Relaxed structures: Fm-3m Cu(111) on R-3m Ba3Nb2O8(0001)

16 cells of Cu(111) on 3 of Ba3Nb2O8(0001), with [1-10] along [10-10]; the film is strained by +3.0% and +3.0% in the plane and −2.0% along its normal. The learned potential PET-MAD placed the film on the substrate, for up to three pairs of terminations. DFT then relaxed up to 6 Å on each side of the interface, with the rest of the substrate held and the rest of the film rigid, and the same atoms of each slab alone.

The strained slab of Fm-3m Cu(111) alone (Cu96), relaxed in r2SCAN+rVV10:
96
Lattice="0 10.4028 0 -9.0091 -5.2014 0 0 0 23.04" pbc="T T F"
Cu -7.649 -3.116 6.528
Cu -5.397 -1.815 6.528
Cu -7.649 -0.515 6.528
Cu -3.144 -0.515 6.528
Cu -5.397 0.787 6.528
Cu -0.892 0.786 6.528
Cu -7.651 2.085 6.528
Cu -3.145 2.086 6.528
Cu -5.398 3.385 6.528
Cu -0.893 3.386 6.528
Cu -7.65 4.686 6.528
Cu -3.146 4.686 6.528
Cu -5.397 5.986 6.528
Cu -0.893 5.986 6.528
Cu -3.145 7.286 6.528
Cu -0.894 8.587 6.528
Cu -6.9 -1.816 8.505
Cu -4.647 -0.515 8.505
Cu -6.899 0.785 8.505
Cu -2.395 0.784 8.505
Cu -4.647 2.085 8.506
Cu -0.143 2.085 8.505
Cu -6.9 3.385 8.505
Cu -2.395 3.385 8.506
Cu -4.648 4.685 8.505
Cu -0.142 4.686 8.505
Cu -6.9 5.986 8.505
Cu -2.396 5.985 8.505
Cu -4.648 7.286 8.505
Cu -0.144 7.286 8.505
Cu -2.396 8.586 8.505
Cu -0.143 9.887 8.505
Cu -8.412 -4.432 10.51
Cu -6.159 -3.132 10.51
Cu -8.411 -1.831 10.51
Cu -3.907 -1.831 10.51
Cu -6.159 -0.531 10.51
Cu -1.655 -0.532 10.509
Cu -8.411 0.77 10.51
Cu -3.906 0.769 10.51
Cu -6.159 2.07 10.51
Cu -1.655 2.07 10.51
Cu -8.412 3.37 10.509
Cu -3.906 3.371 10.51
Cu -6.159 4.67 10.51
Cu -1.654 4.67 10.51
Cu -3.907 5.971 10.509
Cu -1.655 7.271 10.51
Cu -7.663 -3.135 12.516
Cu -5.411 -1.835 12.516
Cu -7.663 -0.535 12.516
Cu -3.159 -0.534 12.516
Cu -5.411 0.766 12.516
Cu -0.907 0.766 12.516
Cu -7.663 2.066 12.516
Cu -3.159 2.066 12.516
Cu -5.411 3.366 12.516
Cu -0.907 3.366 12.516
Cu -7.663 4.667 12.516
Cu -3.159 4.667 12.516
Cu -5.411 5.967 12.516
Cu -0.907 5.967 12.516
Cu -3.159 7.268 12.516
Cu -0.907 8.568 12.516
Cu -6.917 -1.839 14.512
Cu -4.665 -0.539 14.512
Cu -6.917 0.761 14.512
Cu -2.413 0.761 14.512
Cu -4.665 2.062 14.512
Cu -0.16 2.062 14.512
Cu -6.917 3.362 14.512
Cu -2.413 3.362 14.512
Cu -4.665 4.662 14.512
Cu -0.16 4.662 14.512
Cu -6.917 5.963 14.512
Cu -2.413 5.963 14.512
Cu -4.665 7.263 14.512
Cu -0.16 7.263 14.512
Cu -2.413 8.563 14.512
Cu -0.16 9.864 14.512
Cu -8.418 -4.438 16.494
Cu -6.166 -3.138 16.494
Cu -8.418 -1.837 16.494
Cu -3.914 -1.837 16.494
Cu -6.166 -0.537 16.494
Cu -1.661 -0.537 16.494
Cu -8.418 0.763 16.494
Cu -3.914 0.763 16.494
Cu -6.166 2.064 16.494
Cu -1.661 2.064 16.494
Cu -8.418 3.364 16.494
Cu -3.914 3.364 16.494
Cu -6.166 4.665 16.494
Cu -1.661 4.665 16.494
Cu -3.914 5.965 16.494
Cu -1.661 7.265 16.494
